Relaxed structures from a DFT study of these cases:
- bis(ethylbenzene)molybdenum adsorbed on a full inhibitor layer of ethanol (bound by EtOH → C2H5O* + ½ H2; 5.9 per nm²) on bare Mo(110)
- the reaction Mo(PhEt)2 → C16H19Mo* + H* (by C-H scission; Mo(PhEt)2 = bis(ethylbenzene)molybdenum) at a full inhibitor layer of ethanol (bound by EtOH → C2H5O* + ½ H2; 5.9 per nm²) on bare Mo(110)
- the reaction Mo(PhEt)2 → Mo(PhEt)* + PhEt* (Mo(PhEt)2 = bis(ethylbenzene)molybdenum) at a full inhibitor layer of ethanol (bound by EtOH → C2H5O* + ½ H2; 5.9 per nm²) on bare Mo(110)
- the reaction [C2H5O]* + Mo(PhEt)2 → [C2H5O]Mo(PhEt)* + PhEt (Mo(PhEt)2 = bis(ethylbenzene)molybdenum) at a full inhibitor layer of ethanol (bound by EtOH → C2H5O* + ½ H2; 5.9 per nm²) on bare Mo(110)
- bis(ethylbenzene)molybdenum adsorbed on a full inhibitor layer of ethanol (bound by EtOH → C2H5O* + ½ H2; 5.9 per nm²), less one molecule per cell, on bare Mo(110)
- the reaction Mo(PhEt)2 → C16H19Mo* + H* (by C-H scission; Mo(PhEt)2 = bis(ethylbenzene)molybdenum) at a full inhibitor layer of ethanol (bound by EtOH → C2H5O* + ½ H2; 5.9 per nm²), less one molecule per cell, on bare Mo(110)
- the reaction [C2H5O]* + Mo(PhEt)2 → [C2H5O]Mo(PhEt)* + PhEt (Mo(PhEt)2 = bis(ethylbenzene)molybdenum) at a full inhibitor layer of ethanol (bound by EtOH → C2H5O* + ½ H2; 5.9 per nm²), less one molecule per cell, on bare Mo(110)

They can include metastable forms and reference structures, such as a clean host or a free molecule. Learned potentials proposed many of the starting structures, and made any amorphous part.

A slab (C34H65Mo89O9), relaxed in r2SCAN+rVV10 with the first 44 atoms held:
197
Lattice="12.9631 0 0 -6.1003 11.8623 0 0 0 32.5" pbc="T T F"
Mo 6.482 0 6
Mo 9.15 0.539 6
Mo 11.819 1.078 6
Mo 1.525 1.618 6
Mo 4.194 2.157 6
Mo 6.863 2.696 6
Mo 9.532 3.235 6
Mo -0.762 3.774 6
Mo 1.906 4.314 6
Mo 4.575 4.853 6
Mo 7.244 5.392 6
Mo -3.05 5.931 6
Mo -0.381 6.47 6
Mo 2.288 7.01 6
Mo 4.957 7.549 6
Mo 7.625 8.088 6
Mo -2.669 8.627 6
Mo 0 9.166 6
Mo 2.669 9.706 6
Mo 5.338 10.245 6
Mo -4.957 10.784 6
Mo -2.288 11.323 6
Mo 0 0 8.223
Mo 2.669 0.539 8.223
Mo 5.338 1.078 8.223
Mo 8.007 1.618 8.223
Mo 10.676 2.157 8.223
Mo 0.381 2.696 8.223
Mo 3.05 3.235 8.223
Mo 5.719 3.774 8.223
Mo 8.388 4.314 8.223
Mo -1.906 4.853 8.223
Mo 0.763 5.392 8.223
Mo 3.431 5.931 8.223
Mo 6.1 6.47 8.223
Mo 8.769 7.01 8.223
Mo -1.525 7.549 8.223
Mo 1.144 8.088 8.223
Mo 3.813 8.627 8.223
Mo 6.482 9.166 8.223
Mo -3.813 9.706 8.223
Mo -1.144 10.245 8.223
Mo 1.525 10.784 8.223
Mo 4.194 11.323 8.223
Mo 4.198 2.137 10.444
Mo -0.742 3.771 10.446
Mo 4.553 4.836 10.45
Mo 9.895 5.925 10.45
Mo -0.374 6.479 10.442
Mo 4.939 7.556 10.448
Mo -2.693 8.632 10.443
Mo 2.654 9.715 10.437
Mo -2.285 11.333 10.425
Mo 0.383 11.846 10.43
Mo 9.15 0.54 10.459
Mo 11.829 1.063 10.456
Mo 1.545 1.623 10.469
Mo 6.881 2.705 10.458
Mo 9.531 3.219 10.452
Mo 1.902 4.298 10.5
Mo 7.27 5.41 10.455
Mo 2.264 7.003 10.478
Mo 7.615 8.096 10.514
Mo 0.005 9.169 10.477
Mo 5.327 10.239 10.483
Mo -4.976 10.774 10.452
Mo 5.747 3.83 12.543
Mo -1.938 4.869 12.477
Mo 0.032 0.071 12.628
Mo 2.592 0.47 12.588
Mo 5.346 1.144 12.598
Mo 7.895 1.528 12.611
Mo 10.619 2.23 12.591
Mo 0.28 2.682 12.644
Mo 3.397 5.796 12.628
Mo 5.999 6.479 12.573
Mo -1.515 7.486 12.588
Mo 1.245 8.099 12.649
Mo 3.809 8.52 12.621
Mo -3.714 9.766 12.57
Mo -1.115 10.206 12.589
Mo 1.588 10.828 12.636
Mo 4.188 11.226 12.615
Mo 0.659 5.356 12.732
Mo 6.552 9.166 12.715
Mo 3.181 3.252 12.793
Mo 8.401 4.341 12.772
Mo 8.934 6.986 12.776
H 6.678 4.98 13.703
O 3.721 1.434 14.087
O 8.986 2.602 14.078
O 0.053 7.072 14.088
O 5.393 8.004 14.065
O 8.266 8.701 14.116
O 0.329 10.049 14.197
O 5.704 11.112 14.223
O 0.332 3.954 14.392
O 9.028 5.602 14.436
C 3.373 4.507 14.721
H 3.279 5.639 14.719
H -1.575 3.284 14.778
H 2.395 4.212 15.115
C -0.802 3.919 15.248
H -2.473 9.816 15.197
H 0.052 11.781 15.247
H 11.628 1.014 15.256
H -1.241 4.923 15.324
C 3.637 0.961 15.439
H 5.434 4.549 15.374
H 3.193 8.324 15.404
H -2.408 11.733 15.402
C 5.367 11.804 15.43
H 1.513 1.082 15.47
C 8.998 2.538 15.509
H 7.567 6.542 15.543
C -0.17 7.253 15.492
C 5.243 7.779 15.474
C -4.486 9.145 15.465
H -4.899 10.153 15.528
C 0.243 10.721 15.454
H 6.89 2.959 15.572
C 8.267 5.705 15.636
H 5.103 6.707 15.608
H 4.293 11.659 15.599
C 4.474 4.181 15.748
H 7.652 4.809 15.743
H -1.13 6.781 15.729
H -2.61 8.144 15.69
H -0.273 8.323 15.671
H 2.358 10.889 15.675
H 9.66 1.721 15.805
H 4.585 3.103 15.823
C -3.031 9.134 15.843
H 9.44 3.47 15.861
H 4.515 1.318 15.983
H 7.304 1.299 15.964
H 6.168 8.066 15.977
C 4.07 8.535 16.023
H 4.233 9.608 15.992
H -0.621 10.33 16.005
C 2.356 1.412 16.084
C 7.619 2.333 16.086
H 2.312 2.496 16.149
H 1.063 5.604 16.071
H 7.917 8.496 16.145
H 1.874 7.156 16.175
C 0.923 6.651 16.328
C 1.502 10.552 16.266
H 1.66 9.508 16.536
H -0.032 2.385 16.554
C -0.501 3.365 16.627
H -5.781 11.621 16.603
C 6.127 11.363 16.663
H 6.038 10.29 16.836
C 9.129 5.867 16.876
H -3.305 6.817 16.894
H -2.908 9.426 16.892
H 9.871 5.07 16.95
H 2.261 1.001 17.093
H 7.607 2.59 17.15
C 4.267 4.762 17.139
H 3.87 8.226 17.054
H -1.435 3.254 17.186
H 0.152 4.024 17.199
H 1.45 11.14 17.186
H 6.288 5.514 17.297
H 2.22 4.107 17.373
H 0.664 6.723 17.388
H 11.807 0.019 17.531
H 5.883 0.822 17.767
C 3.024 4.682 17.811
C 5.319 5.474 17.777
H 8.499 5.817 17.77
H 4.19 0.448 18.055
C 5.153 0.594 18.548
H -0.507 10.323 18.577
C 2.793 5.38 19.023
C 5.106 6.187 18.982
C -0.552 11.165 19.272
H 7.144 2.294 19.359
Mo 4.556 4.025 19.388
H 5.917 6.744 19.438
C 5.054 1.749 19.501
H 1.824 5.326 19.506
C 3.831 6.157 19.596
H 0.427 11.267 19.745
H 2.944 1.45 19.912
C 6.206 2.489 19.869
H -1.275 10.926 20.054
C 3.835 2.007 20.186
H 3.665 6.682 20.53
C 6.153 3.464 20.892
C 3.776 2.96 21.229
H 7.041 4.026 21.156
C 4.933 3.699 21.578
H 2.84 3.148 21.741
H 4.884 4.445 22.363

A slab (C18H45Mo88O9), relaxed in r2SCAN+rVV10 with the first 44 atoms held:
160
Lattice="12.9631 0 0 -6.1003 11.8623 0 0 0 25" pbc="T T F"
Mo 6.482 0 6
Mo 9.15 0.539 6
Mo 11.819 1.078 6
Mo 1.525 1.618 6
Mo 4.194 2.157 6
Mo 6.863 2.696 6
Mo 9.532 3.235 6
Mo -0.762 3.774 6
Mo 1.906 4.314 6
Mo 4.575 4.853 6
Mo 7.244 5.392 6
Mo -3.05 5.931 6
Mo -0.381 6.47 6
Mo 2.288 7.01 6
Mo 4.957 7.549 6
Mo 7.625 8.088 6
Mo -2.669 8.627 6
Mo 0 9.166 6
Mo 2.669 9.706 6
Mo 5.338 10.245 6
Mo -4.957 10.784 6
Mo -2.288 11.323 6
Mo 0 0 8.223
Mo 2.669 0.539 8.223
Mo 5.338 1.078 8.223
Mo 8.007 1.618 8.223
Mo 10.676 2.157 8.223
Mo 0.381 2.696 8.223
Mo 3.05 3.235 8.223
Mo 5.719 3.774 8.223
Mo 8.388 4.314 8.223
Mo -1.906 4.853 8.223
Mo 0.763 5.392 8.223
Mo 3.431 5.931 8.223
Mo 6.1 6.47 8.223
Mo 8.769 7.01 8.223
Mo -1.525 7.549 8.223
Mo 1.144 8.088 8.223
Mo 3.813 8.627 8.223
Mo 6.482 9.166 8.223
Mo -3.813 9.706 8.223
Mo -1.144 10.245 8.223
Mo 1.525 10.784 8.223
Mo 4.194 11.323 8.223
Mo 4.571 4.853 10.435
Mo 4.954 7.557 10.448
Mo 2.658 9.723 10.429
Mo -2.288 11.339 10.438
Mo 0.386 11.847 10.433
Mo 9.149 0.533 10.459
Mo 11.827 1.057 10.463
Mo 1.524 1.606 10.464
Mo 4.193 2.148 10.456
Mo 6.884 2.697 10.456
Mo 9.534 3.217 10.464
Mo -0.743 3.776 10.464
Mo 1.892 4.3 10.452
Mo 7.262 5.403 10.452
Mo 9.893 5.925 10.463
Mo -0.381 6.475 10.453
Mo 2.269 7.003 10.478
Mo 7.617 8.098 10.52
Mo -2.689 8.634 10.45
Mo 0.001 9.175 10.475
Mo 5.328 10.241 10.476
Mo -4.968 10.777 10.463
Mo -1.93 4.867 12.489
Mo 0.015 0.069 12.645
Mo 2.582 0.478 12.626
Mo 5.359 1.148 12.588
Mo 7.906 1.539 12.62
Mo 10.63 2.212 12.586
Mo 3.125 3.241 12.599
Mo 5.787 3.888 12.577
Mo 3.361 5.772 12.586
Mo 5.975 6.42 12.586
Mo -1.508 7.49 12.604
Mo 1.249 8.091 12.596
Mo 3.826 8.547 12.605
Mo -3.712 9.774 12.595
Mo -1.125 10.207 12.607
Mo 4.189 11.207 12.639
Mo 0.271 2.686 12.661
Mo 6.556 9.13 12.674
Mo 1.585 10.842 12.653
Mo 8.311 4.329 12.778
Mo 0.771 5.341 12.775
Mo 8.919 6.962 12.76
O 3.728 1.627 14.012
O 8.991 2.647 14.085
O 0.08 7.062 14.065
O 5.37 7.934 14.07
O 8.213 8.704 14.096
O 0.294 10.132 14.221
O 5.632 11.245 14.272
O 0.391 3.972 14.398
O 8.962 5.551 14.377
H 11.254 1.2 15.061
H -1.323 3.112 15.142
H -1.364 4.869 15.059
H -0.176 11.853 15.23
C -0.71 4.006 15.296
H -3.316 10.669 15.334
C 11.482 0.186 15.418
C 3.847 1.702 15.444
H 4.26 6.861 15.401
C 5.03 7.642 15.437
C 8.939 2.596 15.517
H 7.587 6.58 15.479
C 0.078 7.264 15.486
C 8.11 9.179 15.454
H 7.308 9.916 15.452
C 0.098 10.813 15.456
H 6.889 3.276 15.626
C 8.362 5.826 15.632
H 2.148 7.783 15.618
H 3.769 9.37 15.581
H 7.095 1.535 15.737
H 4.856 2.066 15.663
H 1.814 2.309 15.691
H 2.957 3.646 15.658
H -0.277 8.28 15.668
H 0.598 0.521 15.848
H 3.75 0.687 15.84
H 9.51 1.725 15.845
H 1.831 6.059 15.816
H 2.176 11.219 15.781
H 9.442 3.493 15.891
H -0.644 6.569 15.919
H 5.904 7.212 15.933
H -2.74 9.105 15.915
H 4.488 11.659 15.922
C 7.526 2.489 16.036
C 2.805 2.623 16.015
H 7.856 4.938 16.012
C -3.576 9.806 15.956
H -0.756 10.354 15.972
C 1.459 7.059 16.056
H 7.81 8.348 16.094
H -2.961 7.103 16.173
C 4.536 8.861 16.173
C 1.335 10.774 16.323
C 12.644 0.266 16.388
H 5.345 9.566 16.355
C 9.411 6.301 16.616
H 1.601 9.749 16.585
C -0.275 4.047 16.75
H 10.09 5.489 16.881
H 6.704 11.196 16.932
H 0.32 3.167 16.987
H 0.319 4.928 16.985
H -3.712 10.135 16.991
H -0.522 1.049 17.123
H 2.846 2.615 17.108
H 7.529 2.554 17.128
H 1.446 7.188 17.142
H 4.103 8.564 17.131
H 1.169 11.338 17.245
H -1.157 4.041 17.397
H 8.948 6.673 17.534

A slab (C34H65Mo89O9), relaxed in r2SCAN+rVV10 with the first 44 atoms held:
197
Lattice="12.9631 0 0 -6.1003 11.8623 0 0 0 32.5" pbc="T T F"
Mo 6.482 0 6
Mo 9.15 0.539 6
Mo 11.819 1.078 6
Mo 1.525 1.618 6
Mo 4.194 2.157 6
Mo 6.863 2.696 6
Mo 9.532 3.235 6
Mo -0.762 3.774 6
Mo 1.906 4.314 6
Mo 4.575 4.853 6
Mo 7.244 5.392 6
Mo -3.05 5.931 6
Mo -0.381 6.47 6
Mo 2.288 7.01 6
Mo 4.957 7.549 6
Mo 7.625 8.088 6
Mo -2.669 8.627 6
Mo 0 9.166 6
Mo 2.669 9.706 6
Mo 5.338 10.245 6
Mo -4.957 10.784 6
Mo -2.288 11.323 6
Mo 0 0 8.223
Mo 2.669 0.539 8.223
Mo 5.338 1.078 8.223
Mo 8.007 1.618 8.223
Mo 10.676 2.157 8.223
Mo 0.381 2.696 8.223
Mo 3.05 3.235 8.223
Mo 5.719 3.774 8.223
Mo 8.388 4.314 8.223
Mo -1.906 4.853 8.223
Mo 0.763 5.392 8.223
Mo 3.431 5.931 8.223
Mo 6.1 6.47 8.223
Mo 8.769 7.01 8.223
Mo -1.525 7.549 8.223
Mo 1.144 8.088 8.223
Mo 3.813 8.627 8.223
Mo 6.482 9.166 8.223
Mo -3.813 9.706 8.223
Mo -1.144 10.245 8.223
Mo 1.525 10.784 8.223
Mo 4.194 11.323 8.223
Mo 1.54 1.628 10.426
Mo -0.785 3.752 10.449
Mo 1.905 4.308 10.442
Mo 4.58 4.851 10.447
Mo -0.378 6.486 10.431
Mo 2.292 7.027 10.415
Mo 2.664 9.707 10.447
Mo -4.944 10.789 10.446
Mo 6.492 0.004 10.452
Mo 9.167 0.548 10.462
Mo 11.836 1.079 10.452
Mo 4.209 2.159 10.488
Mo 6.867 2.692 10.471
Mo 9.509 3.218 10.476
Mo 7.263 5.407 10.492
Mo 9.886 5.914 10.466
Mo 4.959 7.547 10.471
Mo 7.621 8.086 10.489
Mo -2.698 8.606 10.454
Mo -0.008 9.171 10.463
Mo 5.337 10.235 10.48
Mo -2.272 11.347 10.476
Mo 0.07 0.034 12.523
Mo -1.871 4.95 12.492
Mo 0.767 5.344 12.505
Mo -1.177 10.183 12.524
Mo 2.637 0.512 12.617
Mo 7.982 1.644 12.565
Mo 0.352 2.725 12.628
Mo 3.026 3.237 12.646
Mo 3.382 5.89 12.626
Mo -1.469 7.502 12.619
Mo 1.188 8.091 12.623
Mo 3.741 8.523 12.624
Mo 6.44 9.272 12.612
Mo -3.738 9.687 12.614
Mo 1.61 10.864 12.61
Mo 4.149 11.307 12.61
Mo 10.715 2.171 12.701
Mo 5.737 3.776 12.651
Mo 5.974 6.486 12.684
Mo 5.329 1.065 12.807
Mo 8.366 4.347 12.773
Mo 8.823 7.012 12.768
O 5.444 8.133 14.033
O 9.071 2.6 14.11
O 5.883 10.956 14.13
O 0.016 11.126 14.053
O -0.22 8.02 14.31
O 3.764 0.917 14.39
O -0.957 2.49 14.376
O 8.94 5.568 14.401
O -4.253 8.524 14.357
Mo 4.452 4.667 14.593
H -0.475 4.421 14.875
H 0.143 0.586 15.019
H 0.509 6.289 15.139
H -2.206 10.857 15.105
H -3.798 11.559 15.145
H 1.402 4.468 15.203
H 9.386 1.014 15.342
C -1.076 3.588 15.267
H 10.851 3.952 15.273
H -1.229 6.489 15.258
C -0.276 7.031 15.332
H -2.487 9.044 15.298
H 1.82 9.567 15.27
C 6.598 11.461 15.28
C -2.74 11.781 15.328
H 6.939 1.556 15.361
C 9.025 2.043 15.433
H -5.528 10.78 15.442
H 2.695 2.408 15.518
C 5.581 8.308 15.45
C -3.376 8.433 15.483
C 0.139 10.86 15.463
H 7.351 5.014 15.597
C 8.233 5.664 15.638
H -3.018 7.406 15.556
H 6.427 8.971 15.63
H 4.097 9.841 15.584
H 2.251 11.251 15.566
C 2.349 4.523 15.717
H 7.849 6.682 15.721
H 3.474 8.2 15.691
H -0.545 10.049 15.715
C 1.54 10.465 15.823
C 3.091 3.341 15.882
H 2.33 6.663 15.936
H 5.818 7.327 15.865
C 7.639 2.08 16.018
C 4.291 8.853 15.996
H -0.163 11.759 15.997
H 9.731 2.584 16.064
H 7.275 3.103 16.097
C 2.878 5.754 16.125
H 10.964 0.283 16.375
H 0.376 2.773 16.63
C 4.345 3.393 16.554
C 5.796 11.611 16.554
H 4.928 2.495 16.688
C -0.616 3.229 16.663
H -2.847 5.763 16.716
C -0.126 7.594 16.732
C 3.51 0.267 16.803
C 9.118 5.333 16.831
C 4.093 5.786 16.837
C -4.033 8.836 16.79
H -4.395 9.864 16.766
H 0.82 8.122 16.852
H 1.614 10.269 16.894
H 7.638 1.611 17.007
H 9.229 4.258 16.976
H 8.089 8.188 17.038
H -0.939 8.28 16.977
H 5.577 10.656 17.024
H 4.514 0.601 17.061
H 2.806 1.034 17.127
H 11.661 2.527 17.14
C 4.807 4.609 17.106
H 4.305 8.921 17.089
H 12.491 0.339 17.255
H -0.551 4.128 17.283
H 4.443 6.715 17.26
H -2.786 11.226 17.385
H -0.147 6.77 17.452
H -3.302 8.757 17.6
H 8.688 5.744 17.747
H 6.526 5.572 17.918
H 6.595 3.811 17.99
C 5.93 4.671 18.096
H 3.705 11.188 18.517
H 10.756 3.923 18.929
C 9.113 0.009 18.995
H 10.52 1.623 19.005
H 1.426 10.426 19.135
C 9.515 1.315 19.266
C 1.734 11.447 19.329
C 5.363 4.719 19.519
H 8.396 4.309 19.631
H 4.697 5.577 19.637
H 4.784 3.819 19.732
C 6.952 0.477 19.928
C 8.645 2.216 19.879
C 10.489 4.005 19.983
H 5.95 0.157 20.193
C 7.358 1.774 20.2
C 9.033 3.635 20.216
H 6.159 4.803 20.263
H -2.29 5.036 20.289
H 11.164 3.361 20.551
H 6.671 2.461 20.682
H 8.768 3.821 21.262

A slab (C32H60Mo89O8), relaxed in r2SCAN+rVV10 with the first 44 atoms held:
189
Lattice="12.9631 0 0 -6.1003 11.8623 0 0 0 30" pbc="T T F"
Mo 6.482 0 6
Mo 9.15 0.539 6
Mo 11.819 1.078 6
Mo 1.525 1.618 6
Mo 4.194 2.157 6
Mo 6.863 2.696 6
Mo 9.532 3.235 6
Mo -0.762 3.774 6
Mo 1.906 4.314 6
Mo 4.575 4.853 6
Mo 7.244 5.392 6
Mo -3.05 5.931 6
Mo -0.381 6.47 6
Mo 2.288 7.01 6
Mo 4.957 7.549 6
Mo 7.625 8.088 6
Mo -2.669 8.627 6
Mo 0 9.166 6
Mo 2.669 9.706 6
Mo 5.338 10.245 6
Mo -4.957 10.784 6
Mo -2.288 11.323 6
Mo 0 0 8.223
Mo 2.669 0.539 8.223
Mo 5.338 1.078 8.223
Mo 8.007 1.618 8.223
Mo 10.676 2.157 8.223
Mo 0.381 2.696 8.223
Mo 3.05 3.235 8.223
Mo 5.719 3.774 8.223
Mo 8.388 4.314 8.223
Mo -1.906 4.853 8.223
Mo 0.763 5.392 8.223
Mo 3.431 5.931 8.223
Mo 6.1 6.47 8.223
Mo 8.769 7.01 8.223
Mo -1.525 7.549 8.223
Mo 1.144 8.088 8.223
Mo 3.813 8.627 8.223
Mo 6.482 9.166 8.223
Mo -3.813 9.706 8.223
Mo -1.144 10.245 8.223
Mo 1.525 10.784 8.223
Mo 4.194 11.323 8.223
Mo 1.537 1.597 10.445
Mo 4.193 2.169 10.449
Mo 6.863 2.697 10.442
Mo 9.534 3.233 10.404
Mo 1.898 4.31 10.444
Mo -2.687 8.626 10.424
Mo 2.684 9.713 10.417
Mo -4.962 10.768 10.432
Mo 6.498 -0.001 10.462
Mo 9.167 0.537 10.46
Mo 11.827 1.069 10.474
Mo -0.761 3.777 10.464
Mo 4.57 4.877 10.451
Mo 7.268 5.403 10.455
Mo 9.905 5.933 10.457
Mo -0.388 6.467 10.484
Mo 2.277 7.007 10.485
Mo 4.944 7.553 10.464
Mo 7.612 8.073 10.497
Mo 0.009 9.169 10.473
Mo 5.328 10.249 10.464
Mo -2.264 11.341 10.476
Mo 5.745 3.722 12.539
Mo 2.542 0.495 12.6
Mo 8.012 1.737 12.559
Mo 0.372 2.81 12.592
Mo 3.116 3.244 12.623
Mo 8.387 4.344 12.647
Mo -1.942 4.706 12.593
Mo 3.395 5.818 12.619
Mo -1.551 7.526 12.62
Mo 1.198 8.15 12.56
Mo 3.89 8.615 12.649
Mo 6.539 9.176 12.604
Mo -3.757 9.771 12.595
Mo -1.222 10.194 12.589
Mo 1.536 10.841 12.633
Mo 4.101 11.206 12.625
Mo 0.001 0.093 12.651
Mo 5.385 1.144 12.74
Mo 10.613 2.119 12.65
Mo 6.068 6.411 12.698
Mo 8.852 7.073 12.701
Mo 0.803 5.445 12.763
O 11.273 0.551 14.04
O 3.616 1.568 14.067
O -0.383 4.274 14.114
O 7.74 5.875 14.089
O 4.434 6.906 14.118
O 0.028 7.168 14.075
O 8.098 8.814 14.142
O -0.108 11.331 14.056
H -0.352 8.719 15.344
C -0.158 7.644 15.416
H -4.918 10.41 15.422
C 11.103 0.696 15.459
C 3.376 1.505 15.474
C -0.589 4.209 15.525
H 9.285 4.232 15.547
C 7.764 5.732 15.514
C 4.345 6.541 15.501
C -4.763 9.324 15.479
H -2.626 9.443 15.506
C 0.008 11.404 15.489
H 10.17 1.253 15.613
H 2.293 1.477 15.616
H 1.653 10.015 15.565
H 2.121 11.719 15.568
H -1.478 3.589 15.691
H 3.586 3.621 15.728
H 5.045 5.718 15.673
H 9.901 5.877 15.674
H 3.339 6.152 15.684
H 4.171 10.604 15.695
H 5.91 0.577 15.779
H 11.937 1.303 15.828
H 6.969 5.025 15.781
H -1.064 7.178 15.819
H 1.928 7.809 15.825
H 3.777 0.56 15.854
H 0.77 2.604 15.91
H -0.818 5.215 15.884
H -0.769 10.767 15.927
C 1.387 11.003 15.948
H 5.074 2.728 16.011
H 1.505 4.203 15.998
C 9.094 5.214 15.994
H 7.527 6.709 15.952
H 5.62 8.145 16.13
H 7.387 8.893 16.072
C -3.429 9.017 16.114
H 5.896 10.691 16.054
C 4.948 11.221 16.15
C 3.99 2.702 16.16
C 0.606 3.632 16.236
H -3.265 7.941 16.187
H 3.903 8.51 16.249
C 1.04 7.378 16.289
H 1.205 6.309 16.429
C 4.646 7.724 16.384
H 7.649 2.709 16.532
H 1.443 10.998 17.04
H 9.091 5.114 17.082
H -3.391 9.448 17.12
H 3.772 2.686 17.23
H 4.717 11.36 17.21
H 0.449 3.642 17.319
H 0.897 7.844 17.268
H 4.653 7.427 17.436
C 7.844 2.275 17.508
H 9.943 2.827 17.529
H 5.798 1.615 17.819
C 9.144 2.327 18.064
H 4.73 4.91 18.086
C 6.8 1.643 18.229
H 6.943 5.893 18.246
H -0.514 10.692 18.629
C 4.617 4.79 19.168
C 7.081 5.396 19.201
H 2.807 5.996 19.218
C 9.397 1.742 19.329
H 4.105 3.836 19.326
H 9.192 5.894 19.344
C 7.04 1.037 19.491
Mo 7.691 3.226 19.588
H 4.277 6.886 19.639
C 3.765 5.927 19.737
C -0.282 10.716 19.697
H 10.39 1.791 19.761
C 5.979 4.735 19.801
C 8.356 5.395 19.821
H 0.656 10.176 19.845
H 4.991 0.821 20.026
C 8.351 1.09 20.03
C 5.937 0.297 20.193
H -1.072 10.18 20.226
H 3.568 5.769 20.8
H 8.546 0.642 20.999
C 6.175 4.077 21.045
C 8.536 4.746 21.067
H 6.121 0.308 21.271
H 5.345 3.552 21.505
H 9.511 4.736 21.54
C 7.443 4.088 21.68
H 7.581 3.573 22.623
